Relaxed point defects in Cd3MgGeS6 (Cc)

Each is one defect in a periodic cell, named by the atoms that it adds and removes. Nearby atoms may have rearranged, and its site needn't be the most stable one. Unless it was free, the lattice is the bulk crystal's, which may come from another functional.

S in place of one Ge atom (Cd18Ge5Mg6S37, charge +1, atomic moments summing to 0.7 μB), loosely relaxed in r2SCAN:
66
Lattice="-6.2484 10.4695 0.0149 -6.2484 -10.4695 0.0149 -4.3159 0 11.7281" pbc="T T T"
Cd -5.947 -9.7 0.015
S -6.19 1.751 0.018
S -3.162 -3.372 1.96
S -9.417 0.144 2.044
S -3.181 3.639 2.016
Cd -6.952 -6.141 2.222
Cd -6.949 7.793 2.232
S -6.22 -1.702 2.281
Cd -6.937 0.811 2.269
S -6.232 5.275 2.268
S -6.247 -8.659 2.357
S -9.328 -3.213 2.427
S -3.057 0.27 2.405
S -9.335 3.77 2.415
Ge -4.111 -1.59 2.875
Ge -10.376 1.915 2.947
Ge -10.379 -5.059 2.95
Mg -9.954 -1.256 4.045
Mg -3.72 2.223 4.013
Mg -9.948 5.75 4.033
S -6.082 -5.406 4.512
S -12.321 -1.928 4.51
S -6.081 1.579 4.525
S -3.977 -2.049 5.043
S -10.189 -5.484 5.126
S -10.237 1.499 5.126
S -8.356 -8.783 5.843
Cd -7.922 -4.201 5.787
Cd -5.995 -0.648 5.847
Cd -7.974 2.743 5.788
Cd -12.328 2.824 5.782
S -8.327 5.243 5.849
Cd -7.981 9.649 5.763
S -8.329 -1.722 5.871
Cd -6.014 6.338 5.858
S -5.336 -3.38 7.773
S -5.288 3.428 7.89
S -11.571 -0.056 7.953
Cd -9.194 6.261 8.035
Cd -9.202 -8.11 8.124
Cd -9.105 -0.726 8.088
S -8.282 -5.45 8.208
S -8.404 1.788 8.159
S -8.357 8.728 8.15
S -11.434 -3.729 8.301
S -5.183 -0.136 8.27
S -11.754 3.11 8.418
Ge -12.507 -1.886 8.773
Ge -6.306 1.682 8.787
S -12.596 4.91 8.759
Mg -5.858 -2.119 9.807
Mg -12.141 -5.681 9.919
Mg -12.245 0.974 10.169
S -8.234 -1.539 10.336
S -8.288 5.454 10.299
S -14.579 1.824 10.441
S -12.447 5.354 10.75
S -12.395 -1.502 10.969
S -6.191 2.093 10.964
Cd -8.266 -6.426 11.71
S -10.5 -5.193 11.716
Cd -14.478 -2.846 11.723
Cd -10.082 -2.7 11.669
Cd -8.193 0.644 11.706
Cd -10 4.213 11.704
S -10.536 8.729 11.708

Mg in place of one S atom (Cd18Ge6Mg7S35, charge +2), relaxed in r2SCAN:
66
Lattice="-6.2484 10.4695 0.0149 -6.2484 -10.4695 0.0149 -4.3159 0 11.7281" pbc="T T T"
Cd -5.82 4.415 0.092
S -3.172 -3.289 1.971
S -9.281 0.248 1.961
S -3.176 3.701 2.007
Cd -6.975 -6.021 2.096
Cd -6.936 7.802 2.2
S -6.196 -8.593 2.307
S -6.242 -1.684 2.262
S -9.371 -3.13 2.41
S -3.214 0.371 2.427
Cd -6.757 0.813 2.358
S -9.272 3.863 2.37
S -6.222 5.299 2.43
Ge -10.302 2.022 2.847
Ge -4.144 -1.553 2.921
Ge -10.341 -5.002 2.988
Mg -9.951 5.804 4.036
Mg -9.966 -1.21 4.053
Mg -3.769 2.391 4.072
S -6.08 -5.385 4.392
S -12.341 -1.845 4.47
S -6.085 1.635 4.591
S -10.217 1.499 5.015
S -10.162 -5.483 5.146
S -4.042 -2.049 5.078
Cd -12.545 2.646 5.08
Cd -7.994 2.855 5.728
Cd -8.045 9.618 5.736
S -8.426 -8.823 5.823
S -8.304 -1.807 5.798
S -8.285 5.328 5.835
Cd -5.967 6.413 5.793
Cd -7.848 -4.317 5.92
Cd -6.036 -0.618 5.889
S -5.25 -3.799 7.846
S -11.521 0.119 7.94
S -5.354 3.38 7.884
Cd -9.121 -7.816 8.049
Cd -9.16 -0.976 8.009
S -8.448 1.683 8.043
Cd -9.017 6.358 8.067
S -8.074 -5.524 8.156
S -11.388 -3.527 8.212
S -8.362 8.869 8.184
S -5.357 -0.27 8.339
Ge -12.135 4.656 8.733
Ge -12.503 -1.699 8.763
Ge -6.334 1.634 8.817
Mg -10.673 2.213 9.061
Mg -12.091 -5.509 9.771
Mg -5.916 -2.483 9.885
S -8.259 -1.579 10.3
S -8.256 5.386 10.305
S -14.7 1.939 10.456
S -12.305 5.484 10.891
S -12.387 -1.627 10.984
S -6.324 2.088 10.973
Mg -12.844 0.729 11.342
S -10.577 1.826 11.543
Cd -10.408 -9.681 11.63
Cd -8.154 -6.231 11.611
S -10.477 -5.187 11.606
Cd -14.533 -2.912 11.696
Cd -9.996 -2.739 11.696
Cd -8.218 0.542 11.7
S -10.541 8.743 11.679

Mg in place of one S atom (Cd18Ge6Mg7S35, charge +4), loosely relaxed in r2SCAN:
66
Lattice="-6.2484 10.4695 0.0149 -6.2484 -10.4695 0.0149 -4.3159 0 11.7281" pbc="T T T"
Cd -3.942 -6.319 0.038
Cd -5.583 -2.676 0.059
Cd -3.67 0.694 0.303
S -3.226 -3.282 1.94
S -9.32 0.243 1.923
S -3.212 3.663 1.972
Cd -7.013 -6.024 2.08
S -6.26 5.313 2.21
Cd -6.993 7.822 2.184
S -6.21 -8.568 2.319
S -6.248 -1.649 2.309
S -9.358 -3.167 2.385
Cd -6.832 0.824 2.425
S -9.232 3.821 2.422
S -3.038 0.288 2.641
Ge -10.419 -5.013 2.883
Ge -10.316 1.997 2.874
Ge -4.161 -1.573 2.986
Mg -9.994 -1.214 3.99
Mg -9.969 5.791 3.996
Mg -3.78 2.408 4.104
S -6.064 -5.449 4.379
S -12.361 -1.864 4.452
S -6.095 1.673 4.609
S -10.268 -5.492 5.048
S -10.226 1.443 5.025
S -4.063 -2.086 5.128
Cd -12.522 2.592 5.124
Cd -7.959 -4.301 5.515
S -8.247 -1.81 5.68
Cd -8.065 2.862 5.688
Cd -6.05 6.396 5.741
Cd -8.064 9.631 5.708
S -8.363 5.332 5.839
S -8.428 -8.797 5.868
Cd -6.023 -0.551 5.907
Cd -9.455 -1.814 7.815
S -8.349 -5.388 7.939
S -5.338 -3.445 7.897
S -11.431 0.01 7.908
S -5.324 3.51 7.863
S -8.366 1.688 7.982
Cd -9.213 -7.992 8.101
Cd -9.038 6.329 8.058
S -11.427 -3.559 8.198
S -8.371 8.838 8.168
S -5.082 -0.002 8.252
Ge -6.319 1.757 8.741
Ge -12.528 -1.701 8.769
Ge -6.539 -4.907 8.884
Mg -9.833 0.673 9.577
Mg -5.82 -1.804 9.781
Mg -12.069 -5.58 9.858
S -8.34 -1.33 10.227
S -8.214 5.477 10.277
S -14.68 1.969 10.455
S -6.252 2.152 10.927
S -12.343 5.287 10.947
S -12.343 -1.587 10.977
Mg -12.813 0.778 11.336
S -10.457 -5.106 11.635
Cd -10.347 -9.625 11.681
Cd -14.516 -2.841 11.7
S -10.476 1.729 11.689
Cd -9.892 4.254 11.709
S -10.543 8.809 11.694

Mg in place of one S atom (Cd18Ge6Mg7S35, charge -2), loosely relaxed in r2SCAN:
66
Lattice="-6.2484 10.4695 0.0149 -6.2484 -10.4695 0.0149 -4.3159 0 11.7281" pbc="T T T"
Cd -5.932 -2.722 0.016
Cd -10.056 -2.918 0.141
Cd -3.908 0.62 0.097
S -9.034 3.358 1.878
S -3.07 -3.241 1.98
S -9.444 -0.058 2.104
S -3.143 3.638 2.136
Cd -6.913 -6.181 2.238
Cd -7.03 0.862 2.177
S -6.191 -8.706 2.265
S -6.212 5.346 2.303
Cd -6.852 7.915 2.27
S -6.254 -1.702 2.383
S -3.15 0.27 2.546
S -9.358 -3.23 2.62
Ge -10.314 1.843 2.824
Ge -4.162 -1.632 3.022
Ge -10.391 -5.091 3.084
Mg -9.172 5.211 3.405
S -5.278 -5.584 4.06
Mg -3.779 2.272 4.129
Mg -10.008 -1.16 4.244
S -6.155 1.558 4.502
S -12.382 -1.875 4.611
S -10.194 1.522 5.033
S -10.363 -5.6 5.235
S -4.075 -1.908 5.239
S -8.324 5.216 5.681
S -8.248 -8.654 5.794
Cd -12.2 3.066 5.84
Cd -6.241 -0.608 5.867
Cd -7.968 2.75 5.897
Cd -6.108 6.353 5.922
Cd -7.932 -4.509 6.016
Mg -4.956 -4.174 6.035
S -8.455 -1.807 6.006
Cd -14.178 -0.683 5.977
S -5.379 3.192 7.904
Cd -9.045 -7.778 8.031
S -11.615 -0.024 7.961
Cd -9.178 -0.797 8.182
S -8.486 1.724 8.229
S -11.56 -3.625 8.326
S -11.731 3.52 8.287
Cd -9.615 6.338 8.316
S -8.465 8.885 8.278
S -5.499 -0.495 8.385
Ge -6.455 -4.814 8.451
S -8.768 -5.347 8.612
Ge -12.631 -1.783 8.879
Ge -6.391 1.477 8.856
Mg -12.105 -5.665 9.826
Mg -12.119 1.535 9.828
Mg -6.023 -2.409 10.201
S -14.523 1.822 10.318
S -8.199 5.453 10.413
S -8.358 -1.569 10.472
S -6.192 1.963 11.007
S -12.298 5.679 11.017
Cd -8.23 -6.164 11.139
S -12.423 -1.448 11.057
Cd -10.137 -9.684 11.639
Cd -10.171 4.363 11.607
S -10.578 -5.215 11.742
S -10.471 1.819 11.693
S -10.432 8.756 11.735

Mg in place of one S atom (Cd18Ge6Mg7S35, charge -4), loosely relaxed in r2SCAN:
66
Lattice="-6.2484 10.4695 0.0149 -6.2484 -10.4695 0.0149 -4.3159 0 11.7281" pbc="T T T"
S -6.215 8.867 0.021
S -6.27 -5.168 0.089
Cd -6.016 -2.673 0.053
S -3.105 -3.249 2.02
S -9.439 0.105 2.004
S -9.113 3.582 1.968
S -3.072 3.695 2.121
Cd -6.973 0.871 2.203
Cd -6.876 7.852 2.246
S -6.189 5.324 2.25
S -6.184 -8.608 2.383
Cd -6.84 -6.066 2.361
S -6.256 -1.67 2.432
S -9.44 -3.126 2.451
S -3.116 0.334 2.462
Ge -10.288 1.959 2.862
Ge -10.365 -5.03 2.999
Ge -4.131 -1.547 2.997
Mg -9.392 5.338 3.626
Mg -10.162 -1.098 4.036
Mg -3.703 2.292 4.097
S -5.443 -5.349 4.341
S -6.087 1.6 4.479
S -12.454 -1.849 4.573
S -10.1 1.608 5.044
S -10.365 -5.558 5.145
S -4.06 -1.762 5.201
S -8.666 -1.805 5.717
Cd -6.42 -0.601 5.74
S -8.177 5.217 5.701
S -8.222 -8.576 5.835
Cd -12.101 3.06 5.907
Cd -12.265 -4.056 5.984
Cd -14.198 -0.607 5.993
Cd -7.778 2.793 6.046
Cd -8.094 -4.441 6.144
Mg -5.327 -3.713 6.389
S -5.341 3.39 7.856
S -6.078 -1.903 7.963
S -11.453 -0.161 7.964
Cd -9.078 -7.616 8.057
Cd -8.849 -0.983 8.128
Cd -9.528 6.07 8.132
S -8.123 1.485 8.167
S -8.419 8.734 8.199
Ge -6.265 -5.186 8.425
S -11.526 -3.739 8.414
S -11.667 3.12 8.393
S -8.645 -5.232 8.743
Ge -12.568 -1.857 8.82
Ge -5.857 1.286 8.754
Mg -12.145 -5.845 9.941
Mg -12.186 1.227 9.911
Mg -6.149 -2.427 10.309
S -14.577 1.84 10.343
S -8.209 5.442 10.394
S -8.425 -1.492 10.648
S -12.262 5.666 10.913
S -12.493 -1.396 11.011
S -6.157 2.173 10.978
Cd -8.231 -6.148 11.217
Cd -10.169 4.349 11.561
Cd -10.252 -9.531 11.705
Cd -14.514 -2.854 11.702
Cd -8.165 0.816 11.702
S -10.517 1.827 11.716

Mg in place of one S atom (Cd18Ge6Mg7S35, charge +3, atomic moments summing to 0.6 μB), relaxed in r2SCAN:
66
Lattice="-6.2484 10.4695 0.0149 -6.2484 -10.4695 0.0149 -4.3159 0 11.7281" pbc="T T T"
Cd -5.682 -2.652 0.04
Cd -3.701 0.83 0.314
S -3.201 -3.27 1.941
S -9.293 0.248 1.919
S -3.176 3.649 2.006
Cd -6.98 -6.039 2.082
S -6.247 5.307 2.239
Cd -6.959 7.826 2.184
S -6.176 -8.584 2.307
S -6.241 -1.627 2.315
S -9.365 -3.155 2.37
Cd -6.799 0.867 2.395
S -9.216 3.842 2.389
S -3.046 0.317 2.632
Ge -10.395 -5.022 2.871
Ge -10.283 2.011 2.855
Ge -4.144 -1.559 2.968
Mg -9.995 -1.216 4.007
Mg -9.934 5.805 4.003
Mg -3.771 2.418 4.145
S -6.037 -5.44 4.374
S -12.366 -1.848 4.462
S -6.089 1.628 4.632
S -10.26 -5.489 5.044
S -10.191 1.439 5.01
S -4.043 -2.08 5.106
Cd -12.489 2.596 5.109
Cd -7.929 -4.35 5.594
S -8.295 -1.847 5.708
Cd -8.04 2.815 5.748
Cd -6.042 6.394 5.729
Cd -8.071 9.657 5.729
S -8.33 5.309 5.822
S -8.395 -8.764 5.899
Cd -6.051 -0.634 5.908
S -5.292 -3.512 7.823
S -11.361 -0.086 7.845
Cd -9.41 -2.04 7.908
S -5.315 3.43 7.865
S -8.341 -5.212 8.031
Cd -9.062 6.326 8.035
Cd -9.107 -7.71 8.083
S -11.496 -3.625 8.226
S -8.458 2.081 8.205
S -8.386 8.858 8.166
S -5.373 -0.184 8.326
Ge -12.541 -1.714 8.74
Ge -12.467 5.122 8.666
Ge -6.362 1.713 8.776
Mg -9.829 0.637 9.536
Mg -12.128 -5.685 9.894
Mg -5.931 -2.2 9.876
S -8.393 -1.332 10.269
S -8.257 5.465 10.286
S -14.647 2.053 10.443
S -12.393 5.592 10.865
S -12.379 -1.557 10.954
S -6.192 2.166 10.954
Mg -12.819 0.813 11.326
Cd -10.303 -9.63 11.625
S -10.474 -5.104 11.629
Cd -10.157 4.4 11.607
Cd -8.179 -6.183 11.71
Cd -14.532 -2.855 11.681
S -10.498 1.781 11.652
S -10.544 8.814 11.683

Mg in place of one S atom (Cd18Ge6Mg7S35, charge -3, atomic moments summing to 0.5 μB), loosely relaxed in r2SCAN:
66
Lattice="-6.2484 10.4695 0.0149 -6.2484 -10.4695 0.0149 -4.3159 0 11.7281" pbc="T T T"
Cd -6.011 -2.664 0.042
S -6.236 8.871 0.05
S -6.207 -5.169 0.052
S -3.146 -3.3 2.037
S -9.441 0.132 1.964
S -9.183 3.67 2.044
S -3.074 3.705 2.102
Cd -6.964 0.844 2.204
Cd -6.836 -6.056 2.321
S -6.199 5.315 2.266
Cd -6.92 7.834 2.268
S -6.197 -8.589 2.405
S -9.422 -3.118 2.441
S -6.265 -1.687 2.428
S -3.105 0.303 2.419
Ge -10.293 1.963 2.854
Ge -10.361 -5.017 2.98
Ge -4.139 -1.558 2.976
Mg -9.615 5.375 3.736
Mg -10.14 -1.108 4.003
Mg -3.673 2.249 4.043
S -5.706 -5.308 4.517
S -6.06 1.61 4.462
S -12.434 -1.848 4.565
S -10.056 1.576 5.027
S -10.316 -5.52 5.139
S -4.024 -1.773 5.183
S -8.611 -1.781 5.703
S -8.228 5.224 5.705
S -8.239 -8.602 5.828
Cd -6.347 -0.543 5.797
Cd -12.092 2.907 5.879
Cd -6.04 6.4 5.923
Cd -14.18 -0.632 5.998
Cd -7.718 2.82 6.045
Cd -8.24 -4.28 6.233
Mg -5.187 -3.669 6.491
S -5.342 3.388 7.849
S -11.459 -0.182 7.938
S -6.059 -1.91 7.953
Cd -9.093 -7.652 8.051
Cd -8.894 -0.947 8.123
S -8.103 1.482 8.147
Cd -9.444 6.058 8.219
S -8.428 8.768 8.23
S -11.566 -3.767 8.387
S -11.649 3.064 8.357
Ge -12.437 5.207 8.385
S -8.595 -5.246 8.628
Ge -12.571 -1.871 8.813
Ge -5.847 1.29 8.77
Mg -12.197 1.196 9.917
Mg -12.137 -5.863 9.95
Mg -6.137 -2.406 10.302
S -14.581 1.87 10.355
S -8.175 5.444 10.464
S -8.421 -1.497 10.62
S -12.229 5.634 10.748
S -12.481 -1.39 10.998
S -6.167 2.187 10.984
Cd -8.181 -6.153 11.244
Cd -10.141 4.343 11.605
Cd -10.265 -9.52 11.717
Cd -14.524 -2.812 11.708
Cd -8.184 0.818 11.67
S -10.536 1.829 11.717

Mg in place of one Ge atom (Cd18Ge5Mg7S36, charge -2), relaxed in r2SCAN:
66
Lattice="-6.2484 10.4695 0.0149 -6.2484 -10.4695 0.0149 -4.3159 0 11.7281" pbc="T T T"
S -3.171 -3.321 2.023
S -9.389 0.145 2.012
S -3.124 3.637 2.023
Cd -6.894 -6.186 2.249
Cd -6.915 0.832 2.233
Cd -6.92 7.727 2.186
S -6.224 -8.713 2.264
S -6.233 -1.688 2.28
S -6.196 5.236 2.321
S -9.369 -3.182 2.42
S -3.138 0.333 2.422
S -9.384 3.793 2.392
Ge -10.347 -5.071 2.943
Ge -4.132 -1.553 2.91
Ge -10.372 1.914 2.896
Mg -9.98 -1.209 4.058
Mg -3.728 2.326 4.087
Mg -9.975 5.752 4.06
S -6.078 -5.434 4.523
S -12.348 -1.961 4.506
S -6.092 1.544 4.539
S -10.176 -5.512 5.099
S -3.987 -2.013 5.066
S -10.233 1.428 5.058
S -8.303 -8.764 5.832
S -8.34 -1.775 5.839
Cd -8.005 2.681 5.833
S -8.33 5.197 5.846
Cd -7.969 9.667 5.823
Cd -6.016 -0.693 5.936
Cd -5.998 6.285 5.861
Cd -12.221 2.859 5.991
Cd -7.815 -4.274 6.07
S -5.396 -3.489 7.759
S -5.373 3.333 7.848
S -11.609 -0.205 7.86
Cd -9.081 -7.715 8.035
Cd -9.124 -0.836 8.076
Cd -9.316 6.106 8.056
S -8.432 8.626 8.147
S -8.597 -5.275 8.222
S -8.407 1.672 8.185
S -11.505 -3.777 8.325
S -11.342 3.137 8.307
S -5.259 -0.288 8.36
Ge -12.59 -1.945 8.793
Ge -6.298 1.572 8.782
Mg -12.573 5.053 8.812
Mg -12.082 1.327 9.801
Mg -12.139 -5.754 9.894
Mg -5.914 -2.434 9.92
S -8.285 5.399 10.319
S -8.279 -1.555 10.372
S -14.486 1.939 10.35
S -6.155 2.06 10.949
S -12.432 -1.473 10.958
S -12.365 5.677 11.104
Cd -10.125 -9.667 11.611
Cd -8.138 -6.228 11.562
Cd -10.177 -2.704 11.641
Cd -10.259 4.324 11.59
S -10.514 -5.216 11.721
Cd -14.469 -2.879 11.69
Cd -8.204 0.669 11.687
S -10.51 1.784 11.715
S -10.5 8.768 11.703

Mg in place of one Ge atom (Cd18Ge5Mg7S36, charge -1, atomic moments summing to 0.6 μB), loosely relaxed in r2SCAN:
66
Lattice="-6.2484 10.4695 0.0149 -6.2484 -10.4695 0.0149 -4.3159 0 11.7281" pbc="T T T"
S -3.2 -3.319 2.034
S -9.412 0.135 2
S -3.151 3.634 1.997
Cd -6.925 -6.174 2.209
Cd -6.942 0.844 2.217
Cd -6.944 7.726 2.184
S -6.238 -8.69 2.295
S -6.238 -1.67 2.309
S -9.344 -3.204 2.41
S -3.114 0.319 2.415
S -9.341 3.765 2.425
S -6.213 5.241 2.363
Ge -10.349 -5.073 2.937
Ge -4.137 -1.542 2.933
Ge -10.377 1.901 2.903
Mg -9.975 -1.243 4.036
Mg -3.742 2.305 4.054
Mg -9.962 5.739 4.053
S -6.079 -5.433 4.485
S -12.342 -1.97 4.498
S -6.108 1.555 4.516
S -10.166 -5.519 5.092
S -3.982 -2.003 5.087
S -10.243 1.42 5.067
S -8.352 -8.789 5.833
S -8.323 -1.768 5.836
Cd -8.014 2.695 5.797
Cd -12.288 2.816 5.841
Cd -6.009 6.274 5.827
Cd -7.959 9.649 5.806
Cd -7.828 -4.245 5.939
Cd -6.002 -0.656 5.922
S -8.343 5.204 5.865
S -5.362 -3.412 7.783
S -5.395 3.369 7.848
S -11.545 -0.208 7.865
Cd -9.202 -7.926 8.077
S -8.48 -5.438 8.094
Cd -9.07 -0.843 8.089
Cd -9.275 6.18 8.063
S -8.447 1.691 8.161
S -8.336 8.642 8.156
S -11.448 -3.83 8.306
S -5.249 -0.204 8.349
S -11.648 3.112 8.265
Ge -12.49 -1.959 8.792
Ge -6.337 1.622 8.788
Mg -12.498 5.195 8.873
Mg -12.117 1.245 9.844
Mg -12.16 -5.759 9.928
Mg -5.877 -2.386 9.969
S -8.304 5.405 10.324
S -8.255 -1.553 10.386
S -14.509 1.942 10.385
S -12.383 -1.501 10.957
S -6.176 2.086 10.953
S -12.36 5.708 11.15
Cd -8.107 -6.246 11.638
Cd -10.148 -9.651 11.651
S -10.48 -5.214 11.706
Cd -14.455 -2.867 11.682
Cd -10.13 -2.705 11.7
Cd -8.212 0.674 11.705
S -10.518 1.795 11.698
Cd -10.252 4.333 11.652
S -10.476 8.787 11.732

Cd in place of one S atom (Cd19Ge6Mg6S35, charge +2), relaxed in r2SCAN:
66
Lattice="-6.2484 10.4695 0.0149 -6.2484 -10.4695 0.0149 -4.3159 0 11.7281" pbc="T T T"
Cd -5.821 4.418 0.147
S -9.373 0.2 1.932
S -3.2 -3.312 1.983
S -3.199 3.675 2.004
Cd -6.995 -6.027 2.089
S -6.248 -1.638 2.247
Cd -6.977 7.824 2.226
S -6.222 -8.586 2.317
Cd -6.901 0.859 2.25
S -9.338 -3.186 2.435
S -3.119 0.316 2.445
S -9.273 3.813 2.422
S -6.24 5.319 2.461
Ge -4.159 -1.553 2.92
Ge -10.324 1.96 2.87
Ge -10.351 -5.034 3.008
Mg -9.954 -1.215 4.004
Mg -3.781 2.308 4.037
Mg -9.979 5.789 4.04
S -6.114 -5.373 4.393
S -12.338 -1.849 4.488
S -6.119 1.594 4.512
S -4.078 -2.055 5.078
S -10.256 1.502 5.059
Cd -12.574 2.659 5.088
S -10.182 -5.52 5.162
Cd -8.002 2.834 5.651
Cd -8.069 9.603 5.717
S -8.445 -8.843 5.827
S -8.304 5.307 5.839
Cd -5.981 6.397 5.776
Cd -7.904 -4.297 5.879
S -8.383 -1.796 5.854
Cd -6.102 -0.628 5.852
S -5.242 -3.718 7.861
S -5.306 3.373 7.881
S -8.393 1.651 7.995
Cd -9.094 -7.902 8.094
S -8.048 -5.575 8.104
Cd -9.226 -0.945 8.075
Cd -9.005 6.341 8.066
S -11.372 -3.57 8.196
S -11.596 0.164 8.216
S -8.366 8.833 8.17
S -5.351 -0.283 8.299
Ge -12.524 -1.796 8.789
Ge -6.286 1.63 8.806
Ge -12.169 4.816 8.777
Cd -10.447 2.796 8.939
Mg -12.074 -5.576 9.804
Mg -5.92 -2.401 9.899
S -8.261 -1.567 10.332
S -8.266 5.35 10.301
S -14.601 1.896 10.456
Mg -12.485 0.712 10.648
S -12.328 5.521 10.934
S -12.421 -1.711 11.017
S -6.25 2.067 10.962
S -10.437 -5.218 11.608
S -10.485 1.851 11.594
Cd -10.298 -9.696 11.67
Cd -8.123 -6.307 11.67
Cd -14.562 -2.943 11.746
Cd -9.998 -2.758 11.718
Cd -8.184 0.569 11.734
S -10.546 8.737 11.7

Cd in place of one S atom (Cd19Ge6Mg6S35, charge +4), loosely relaxed in r2SCAN:
66
Lattice="-6.2484 10.4695 0.0149 -6.2484 -10.4695 0.0149 -4.3159 0 11.7281" pbc="T T T"
S -6.206 1.773 0.032
Cd -3.486 0.113 0.055
Cd -11.955 0.681 0.083
Cd -7.235 3.769 1.076
S -3.193 -3.316 1.922
Cd -7.053 -6.136 2.019
S -9.445 0.164 2.001
S -3.323 3.621 1.955
Cd -7.036 8.004 2.197
S -6.304 -8.657 2.286
S -6.303 -1.82 2.275
Cd -6.927 0.618 2.305
S -9.545 3.832 2.261
S -9.327 -3.23 2.39
S -3.179 0.251 2.5
S -6.333 5.487 2.573
Ge -10.411 -5.033 2.933
Ge -4.215 -1.638 2.923
Ge -10.438 1.905 2.914
Mg -9.96 -1.265 4.017
Mg -10.016 5.834 4
Mg -3.893 2.313 4.066
S -6.142 -5.349 4.24
S -12.33 -1.832 4.453
S -6.225 1.614 4.496
S -10.173 -5.548 5.081
S -4.098 -2.11 5.078
S -10.353 1.597 5.104
Cd -12.583 2.852 5.416
Cd -7.96 -4.215 5.591
Cd -6.044 6.355 5.636
S -8.482 -8.9 5.712
S -8.355 5.256 5.749
Cd -8.066 9.577 5.657
Cd -6.087 -0.608 5.79
Cd -8.098 2.76 5.81
S -8.366 -1.743 5.873
S -7.62 -6.206 7.547
S -5.267 3.435 7.844
S -5.308 -3.522 7.856
Cd -9.019 6.279 7.918
Cd -9.334 -8.432 8.029
S -11.283 -3.451 7.982
Cd -9.242 -0.672 8.024
S -11.658 0.204 8.029
S -8.38 8.76 8.095
S -5.195 -0.06 8.184
S -8.474 1.851 8.225
Ge -12.507 -1.751 8.656
Ge -6.36 -5.112 8.818
Ge -6.346 1.745 8.752
Mg -11.977 -5.275 9.509
Mg -5.785 -1.971 9.744
S -8.107 5.515 10.136
S -8.245 -1.686 10.166
Mg -12.313 0.831 10.336
S -14.569 1.827 10.35
S -12.393 -1.606 10.896
S -6.209 1.929 10.969
S -12.631 5.495 10.954
Cd -8.506 3.28 11.162
Cd -8.506 -6.405 11.471
S -10.641 -5.158 11.539
Cd -14.48 -2.903 11.711
Cd -10.07 -2.711 11.657
S -10.514 8.711 11.654

Cd in place of one S atom (Cd19Ge6Mg6S35, charge -2), relaxed in r2SCAN:
66
Lattice="-6.2484 10.4695 0.0149 -6.2484 -10.4695 0.0149 -4.3159 0 11.7281" pbc="T T T"
S -6.197 -5.23 0.014
Cd -3.838 0.633 0.046
S -3.038 -3.303 1.972
S -6.093 -1.437 2.027
S -9.379 0.029 2.117
S -6.153 -8.599 2.213
Cd -7.071 1.176 2.22
S -6.102 5.163 2.201
Cd -6.768 7.716 2.22
S -8.947 -6.739 2.288
S -9.027 3.528 2.287
S -9.643 -3.083 2.453
S -3.03 0.337 2.477
Ge -4.046 -1.556 2.879
Ge -10.347 1.852 2.904
Ge -10.275 -5.147 2.966
Cd -6.302 -5.946 3.166
Cd -7.102 -3.341 3.532
Mg -9.957 5.477 3.718
Mg -3.676 2.334 4.138
Mg -10.062 -1.044 4.305
S -6.094 1.598 4.519
S -12.422 -1.922 4.567
S -4.155 -2.07 5.027
S -10.426 -5.606 5.132
S -10.279 1.483 5.099
Cd -7.804 -4.961 5.704
Cd -12.363 3.197 5.71
S -8.445 5.198 5.732
Cd -6.143 -0.61 5.845
Cd -8.031 2.694 5.796
Cd -6.133 6.309 5.831
Cd -8.151 9.599 5.803
S -8.385 -8.87 5.92
S -8.38 -1.798 5.922
S -5.373 -3.678 7.855
S -11.63 -0.141 7.886
S -5.307 3.331 7.904
Cd -9.164 6.076 8.019
Cd -9.068 -7.846 8.106
Cd -9.12 -0.724 8.064
S -8.406 1.783 8.196
S -8.428 8.592 8.171
S -8.477 -5.314 8.301
S -11.522 -3.783 8.272
S -5.294 -0.288 8.282
S -11.494 3.211 8.338
Ge -12.559 -1.932 8.782
Ge -6.301 1.586 8.807
Ge -12.599 5.032 8.809
Mg -12.056 -5.76 9.942
Mg -5.906 -2.296 9.873
Mg -12.117 1.262 9.89
S -8.239 -1.516 10.336
S -8.231 5.365 10.296
S -14.477 1.864 10.402
S -12.394 -1.509 10.955
S -6.139 2.022 10.971
S -12.421 5.536 10.972
Cd -10.088 -2.825 11.479
Cd -10.171 4.282 11.525
Cd -14.451 -2.892 11.629
Cd -10.123 -9.719 11.691
Cd -8.268 -6.345 11.689
S -10.445 1.774 11.666
S -10.498 8.719 11.658

Cd in place of one S atom (Cd19Ge6Mg6S35, charge +3, atomic moments summing to 0.6 μB), loosely relaxed in r2SCAN:
66
Lattice="-6.2484 10.4695 0.0149 -6.2484 -10.4695 0.0149 -4.3159 0 11.7281" pbc="T T T"
Cd -3.528 0.13 0.039
S -6.217 1.825 0.048
Cd -11.985 0.674 0.057
Cd -7.266 3.948 0.884
S -3.207 -3.299 1.913
Cd -7.04 -6.155 2.031
S -9.452 0.191 2.041
S -3.319 3.631 1.963
S -9.549 3.839 2.249
Cd -7.016 7.939 2.187
S -6.319 -8.671 2.264
S -6.316 -1.776 2.271
Cd -6.935 0.685 2.312
S -9.348 -3.217 2.356
S -3.208 0.273 2.487
S -6.327 5.437 2.62
Ge -10.4 -5.023 2.95
Ge -4.225 -1.623 2.922
Ge -10.469 1.939 2.93
Mg -9.964 -1.287 4.002
Mg -10.017 5.811 3.977
Mg -3.912 2.322 4.077
S -6.154 -5.306 4.221
S -12.333 -1.842 4.446
S -6.233 1.609 4.533
S -10.134 -5.526 5.095
S -4.108 -2.119 5.07
S -10.41 1.664 5.126
Cd -12.627 2.954 5.545
Cd -6.025 6.345 5.643
Cd -8.078 9.563 5.642
S -8.494 -8.928 5.679
S -8.34 5.267 5.74
Cd -7.883 -4.203 5.754
Cd -6.074 -0.612 5.836
Cd -8.125 2.763 5.816
S -8.376 -1.73 5.863
S -7.601 -6.154 7.561
S -5.314 -3.622 7.842
S -5.256 3.385 7.854
Cd -9.073 6.336 7.878
Cd -9.216 -8.271 7.999
S -11.281 -3.447 7.993
Cd -9.225 -0.661 8.019
S -11.643 0.217 8.04
S -8.369 8.792 8.092
S -8.464 1.853 8.228
S -5.258 -0.172 8.251
Ge -12.503 -1.736 8.655
Ge -6.333 1.681 8.757
Ge -12.116 4.918 8.813
Mg -11.983 -5.294 9.489
Mg -5.883 -2.206 9.772
S -8.11 5.525 10.096
S -8.309 -1.687 10.185
Mg -12.301 0.855 10.341
S -14.57 1.832 10.357
S -12.413 -1.585 10.897
S -12.666 5.552 10.898
S -6.22 1.929 10.971
Cd -8.49 3.314 11.179
Cd -8.489 -6.355 11.424
S -10.667 -5.172 11.535
S -10.546 8.694 11.638
Cd -14.508 -2.899 11.675
Cd -10.11 -2.724 11.671
